Relaxed structures from a DFT study of antisite disorder in Al6Re (Cmcm); long-range order parameter 0.00, where 1 is ordered and 0 random

They can include metastable forms, forms that only their symmetry keeps from distorting, and reference structures, such as a clean host or a free molecule. Many lattices were held, and may come from another functional. Learned potentials proposed many of the starting structures, and made any amorphous part.

A periodic cell (168 Al and 28 Re atoms), relaxed in PBEsol with the lattice free:
196
Lattice="3.8932 10.0319 -9.4868 -3.8532 -9.6497 -9.0499 -15.003 6.3727 -0.1056" pbc="T T T"
Al -5.635 2.657 -17.662
Re -2.945 2.545 -17.285
Al -14.862 5.772 -17.327
Al -13.455 7.997 -16.774
Re -11.159 6.766 -16.54
Al -7.509 3.956 -16.256
Al -9.069 1.733 -16.178
Re -12.882 4.417 -16.163
Al -10.238 4.483 -15.882
Al -1.268 1.213 -15.758
Al -2.354 -1.531 -15.596
Al -3.861 0.695 -15.63
Al -6.52 1.248 -15.426
Al -11.475 8.906 -15.172
Al -4.228 3.257 -15.135
Re -11.067 2.286 -14.623
Al -14.972 5.587 -14.56
Al -9.462 6.832 -14.607
Al -12.402 6.305 -14.375
Al -7.699 -1.126 -14.191
Al -1.591 3.93 -14.094
Al -6.339 4.736 -14.063
Al -14.318 8.276 -14.088
Al -8.701 3.33 -13.982
Al -2.321 6.639 -14.024
Al -13.523 3.377 -13.895
Re -4.944 7.03 -13.932
Al -9.945 0.117 -13.794
Al -1.421 -3.202 -13.664
Re -6.079 -2.993 -13.669
Al 0.968 4.508 -13.652
Al -5.075 -0.25 -13.483
Al -11.293 10.823 -13.384
Al -7.389 7.665 -13.267
Al -14.682 1.032 -13.061
Al -11.231 4.224 -12.981
Al -3.835 4.783 -13.027
Al -1.786 1.277 -12.93
Al -7.43 1.067 -12.672
Al -5.175 2.565 -12.618
Al -3.854 -2.526 -12.507
Al -4.776 9.136 -12.283
Al -13.909 6.07 -12.079
Al -8.859 5.556 -11.972
Al -11.202 6.626 -11.996
Al -12.603 8.811 -12.044
Al -8.783 11.797 -11.987
Al -9.843 2.14 -11.934
Re -12.557 2.157 -11.871
Al -9.829 8.924 -11.873
Al -13.829 -1.186 -11.812
Al -7.213 9.892 -11.828
Al -1.579 -1.159 -11.689
Al -0.331 3.389 -11.659
Re -7.442 3.466 -11.744
Al -6.159 5.896 -11.725
Al -11.429 -0.093 -11.605
Al -2.437 -4.637 -11.482
Al -7.484 -3.073 -11.45
Al 1.578 5.892 -11.482
Al -3.692 6.905 -11.532
Al -14.795 3.283 -11.389
Al -1.836 8.978 -11.446
Al -1.28 5.839 -11.281
Al -6.178 -0.877 -11.223
Al -3.887 0.611 -11.221
Al -2.944 3.291 -11.079
Re -5.061 -4.251 -10.863
Al -8.899 -0.665 -10.925
Re -15.299 0.736 -10.582
Al -7.825 7.68 -10.409
Re 0.238 7.874 -10.428
Al -11.21 11.113 -10.4
Al -12.09 4.392 -10.336
Al -0.307 1.183 -10.209
Al -11.697 -2.34 -10.139
Al -3.686 -2.21 -9.965
Al -3.518 10.604 -10.043
Al -6.802 1.622 -9.943
Re -12.732 7.068 -9.936
Al -3.714 -8.757 -9.787
Al -5.733 4.164 -9.83
Al -7.869 -5.739 -9.727
Al -9.089 3.748 -9.7
Al -13.57 9.708 -9.724
Al -11.196 1.875 -9.635
Al -9.761 13.405 -9.606
Al -5.233 -6.439 -9.518
Al -14.886 -1.743 -9.454
Al -10.178 6.255 -9.533
Al -5.991 9.751 -9.456
Al -8.823 10.073 -9.466
Re -12.812 -0.086 -9.443
Al -5.179 12.826 -9.437
Al -9.061 -3.014 -9.251
Al -5.194 6.972 -9.348
Al 2.437 7.176 -9.309
Al -2.225 7.404 -9.297
Al -2.258 -0.275 -9.183
Al -17.37 0.027 -9.221
Al -16.324 2.777 -9.166
Al -13.678 -4.136 -9.066
Re -16.496 -3.787 -9.09
Al -6.219 -2.627 -9.148
Re -13.655 2.665 -9.148
Al -14.232 5.15 -9.08
Al -11.044 -4.699 -9.038
Re -5.051 -0.165 -8.981
Al -4.16 2.244 -8.859
Al 1.336 9.682 -8.924
Al -2.447 4.639 -8.764
Al -11.118 8.79 -8.833
Re -1.515 9.797 -8.677
Al -7.441 5.897 -8.453
Al 0.077 6.259 -8.489
Al -3.948 -4.263 -8.42
Al -10.471 -0.621 -8.374
Al -7.616 12.224 -8.311
Al -7.658 -0.439 -8.214
Al -14.85 0.608 -8.009
Al -1.674 2.084 -8.049
Al -3.897 9.064 -7.885
Al -13.941 7.801 -7.738
Al -12.359 10.816 -7.581
Al -9.905 2.415 -7.475
Al -7.466 3.327 -7.453
Al -12.946 -1.749 -7.448
Al 0.043 3.871 -7.367
Re -9.072 -5.01 -7.34
Re -9.568 5.056 -7.269
Al -11.711 6.481 -7.336
Al -12.413 1.236 -7.212
Al -4.977 4.309 -7.167
Al -9.111 7.722 -7.173
Al -11.312 13.047 -7.161
Al -6.399 -4.981 -7.096
Re -14.804 3.351 -7.065
Al -7.373 9.763 -7.123
Al -4.181 -6.482 -6.976
Al -0.674 -0.49 -6.966
Al -12.132 3.876 -6.96
Al -3.435 6.464 -7.031
Al -7.914 -2.777 -6.869
Al -3.36 0.262 -6.867
Al -5.86 1.132 -6.863
Al -2.417 -2.472 -6.764
Al -5.165 -1.832 -6.809
Al -9.571 11.131 -6.804
Al -5.966 7.548 -6.712
Al -1.32 8.049 -6.734
Al -10.729 -3.193 -6.489
Al -16.704 1.356 -6.524
Al -11.187 8.885 -5.96
Re -4.208 -4.109 -5.869
Al -2.168 4.381 -5.927
Al -7.503 5.533 -5.78
Al 0.045 5.941 -5.784
Al -9.953 -0.803 -5.658
Al -8.302 1.316 -5.718
Al -0.792 1.904 -5.524
Al -3.899 2.504 -5.41
Al -7.187 -0.94 -5.153
Al -9.283 3.742 -5.059
Al -13.46 9.985 -5.098
Re -13.445 2.39 -4.996
Re -8.772 9.336 -4.954
Al -10.958 1.636 -4.889
Al -12.835 -0.247 -4.85
Al -6.469 3.311 -4.793
Al -14.551 4.778 -4.82
Al -4.786 5.884 -4.832
Al -9.895 6.61 -4.832
Al -12.783 6.896 -4.762
Al -2.056 -0.708 -4.686
Re -1.523 -3.421 -4.434
Al -4.647 0.12 -4.353
Al -11.873 4.112 -3.979
Al -7.194 7.332 -3.912
Al -3.795 -2.436 -3.601
Re -0.15 0.667 -3.356
Al -6.935 1.011 -3.347
Al -2.951 4.225 -3.329
Al -2.53 1.471 -3.084
Al -0.407 3.251 -3.093
Re -4.866 2.516 -2.973
Al -8.653 5.123 -2.755
Al -9.459 2.088 -2.707
Al -14.755 3.179 -2.702
Al -5.82 5.086 -2.566
Re -11.052 6.063 -2.491
Al -12.76 8.295 -2.541
Re -13.556 5.424 -2.263
Al -1.537 -1.233 -2.147
Al -7.089 3.007 -1.733
Al -11.291 3.749 -1.307
Al -4.136 1.079 -0.99

A periodic cell (168 Al and 28 Re atoms), relaxed in PBEsol with the lattice free:
196
Lattice="-11.8672 -3.4973 -9.3134 -11.5628 -3.7283 9.0124 -7.3018 12.687 -0.2964" pbc="T T T"
Al -18.827 8.622 -9.242
Al -16.688 0.799 -7.798
Al -18.406 5.62 -7.716
Al -14.052 0.054 -7.638
Re -13.155 -2.65 -7.15
Al -16.081 3.275 -7.013
Al -11.599 -0.617 -6.925
Al -12.293 1.864 -6.913
Al -13.449 4.223 -6.859
Re -15.374 9.554 -6.796
Al -10.642 -3.119 -6.658
Al -16.485 7.17 -6.489
Re -15.875 -1.054 -6.162
Al -18.4 -0.439 -6.001
Al -9.433 -0.89 -5.559
Al -21.019 5.809 -5.574
Al -19.698 8.259 -5.475
Al -17.321 -2.996 -5.403
Al -9.837 3.024 -5.38
Al -13.663 -0.23 -5.07
Al -15.882 1.307 -5.085
Al -13.408 9.542 -5.149
Al -15.401 4.955 -5.008
Al -23.31 7.18 -5.026
Al -19.734 1.609 -4.93
Al -18.498 5.845 -4.933
Al -14.45 -2.75 -4.801
Al -17.622 3.357 -4.84
Re -14.603 7.347 -4.688
Al -13.465 2.623 -4.596
Al -10.096 5.56 -4.625
Al -16.745 9.505 -4.633
Re -11.838 -1.936 -4.464
Al -11.246 0.79 -4.504
Al -23.29 4.057 -4.523
Al -12.775 5.554 -4.518
Re -7.529 -1.159 -3.998
Al -20.175 4.131 -3.669
Al -16.549 -1.05 -3.595
Al -16.791 7.198 -3.518
Al -26.757 6.157 -3.393
Al -19.274 -0.497 -3.295
Al -11.363 3.545 -3.167
Al -18.815 -3.206 -3.147
Al -9.911 7.701 -3.009
Re -21.344 -2.036 -2.863
Al -12.719 7.948 -2.871
Al -21.695 6.373 -2.783
Al -9.8 -1.097 -2.72
Al -17.575 1.696 -2.71
Al -15.27 3.195 -2.72
Al -15.106 9.288 -2.692
Al -13.02 10.925 -2.689
Al -12.992 -3.488 -2.558
Al -24.366 5.434 -2.606
Al -15.903 -3.984 -2.461
Al -3.537 -0.324 -2.482
Al -9.634 1.546 -2.462
Al -14.67 5.946 -2.483
Al -12.585 -0.66 -2.412
Al -20.6 1.665 -2.408
Al -17.396 4.8 -2.392
Al -19.081 6.813 -2.333
Al -23.106 2.793 -2.195
Re -17.752 9.239 -2.208
Al -7.404 2.997 -2.136
Al -8.932 5.209 -2.15
Al -5.121 1.577 -1.884
Al -7.356 0.173 -1.765
Al -12.975 1.929 -1.675
Al -22.807 0.243 -1.479
Al -21.397 -5.574 -1.396
Al -14.96 -1.661 -1.433
Al -25.958 3.468 -1.357
Al -11.709 5.534 -1.444
Al -18.316 -5.037 -1.313
Al -17.812 -1.012 -1.101
Al -10.833 10.287 -1.069
Al -19.759 3.847 -0.953
Al -4.921 4.016 -1.047
Re -20.456 -0.656 -0.885
Al -16.45 7.29 -0.902
Al -15.645 1.04 -0.764
Re -23.268 6.852 -0.716
Al -13.92 4.147 -0.559
Al -7.657 7.103 -0.599
Al -19.826 -3.031 -0.534
Al -22.607 -2.656 -0.5
Re -1.967 -0.43 -0.544
Al -10.906 7.821 -0.451
Al -13.406 9.642 -0.504
Al -8.193 9.796 -0.546
Al -24.221 -5.297 -0.4
Al -10.256 3.206 -0.402
Al -25.264 -0.676 -0.307
Al -18.936 1.353 -0.294
Al -16.977 3.283 -0.265
Al -4.978 6.673 -0.269
Al -11.919 -2.054 -0.192
Re -5.161 -0.497 -0.211
Al -13.667 6.949 -0.156
Re -13.405 -0.021 -0.098
Al -10.545 0.354 -0.086
Re -24.452 1.791 -0.072
Al -27.779 4.993 -0.091
Al -20.821 6.122 -0.148
Al -18.87 8.133 -0.114
Al -14.283 -4.004 0.047
Re -21.45 2.171 -0.042
Al -9.205 -2.629 0.125
Re -3.504 2.152 0.074
Al -23.034 4.279 0.052
Re -18.17 5.605 0.057
Al -17.047 -3.362 0.249
Al -26.975 1.624 0.436
Al -7.412 4.127 0.411
Al -25.256 5.855 0.406
Al -9.6 5.746 0.588
Re -16.143 -1.003 0.774
Al -7.467 -0.668 0.871
Al -20.437 -4.975 0.956
Al -5.864 1.714 1.015
Al -22.129 -0.1 1.059
Al -15.709 5.404 1.098
Al -12.368 2.043 1.256
Al -12.081 4.773 1.33
Re -9.035 8.25 1.337
Al -19.059 -1.061 1.377
Al -8.583 1.762 1.4
Al -15.018 2.883 1.621
Al -14.801 8.902 1.576
Al -9.29 10.923 1.568
Re -21.306 -2.52 1.746
Al -13.924 -2.048 1.666
Al -17.203 1.117 1.745
Al -3.691 0.221 1.767
Al -17.112 7.495 1.861
Al -12.639 10.911 1.865
Al -22.957 2.241 2.03
Al -25.2 3.622 1.951
Al -22.724 6.334 2.048
Al -7.112 6.431 1.983
Re -11.956 -0.478 2.138
Al -20.007 1.546 2.11
Al -18.173 3.936 2.07
Al -21.046 4.066 2.105
Al -19.44 6.4 2.129
Al -11.429 8.532 2.171
Al -11.321 -2.993 2.326
Re -15.707 -3.731 2.352
Al -18.111 -4.72 2.546
Al -9.492 -0.803 2.522
Al -14.577 0.365 2.49
Al -9.764 3.852 2.548
Al -13.601 6.698 2.59
Al -17.074 -1.573 3.022
Al -9.659 6.569 3.19
Al -21.007 8.141 3.398
Al -14.994 4.71 3.673
Al -13.388 2.494 3.84
Re -23.044 4.064 3.809
Re -13.403 8.976 3.794
Al -16.277 9.217 3.779
Al -19.482 -2.526 3.937
Al -7.255 -1.399 3.904
Al -16.61 2.578 3.978
Al -8.429 1.333 4.073
Al -17.525 5.716 4.097
Re -18.543 8.098 4.059
Al -18.818 0.237 4.227
Al -12.17 4.949 4.221
Al -14.798 -2.107 4.294
Al -11.129 0.728 4.28
Al -19.295 3.036 4.304
Re -20.216 5.414 4.265
Al -11.933 -1.873 4.517
Al -16.898 -3.743 4.626
Al -22.505 6.281 4.946
Re -13.659 0.2 4.966
Al -16.247 0.026 5.131
Al -10.17 3.497 5.133
Al -14.249 6.941 5.258
Al -9.313 -1.002 5.49
Al -20.111 7.209 6.021
Al -16.863 7.691 6.038
Al -16.019 4.667 6.226
Al -14.924 2.166 6.301
Al -18.729 4.842 6.291
Al -12.17 1.885 6.391
Al -17.801 2.041 6.373
Al -11.619 -3.274 6.726
Al -13.871 -1.782 6.749
Re -11.435 -0.641 6.803
Al -13.357 4.522 6.766
Al -13.648 0.396 8.002
Al -17.02 6.186 8.241
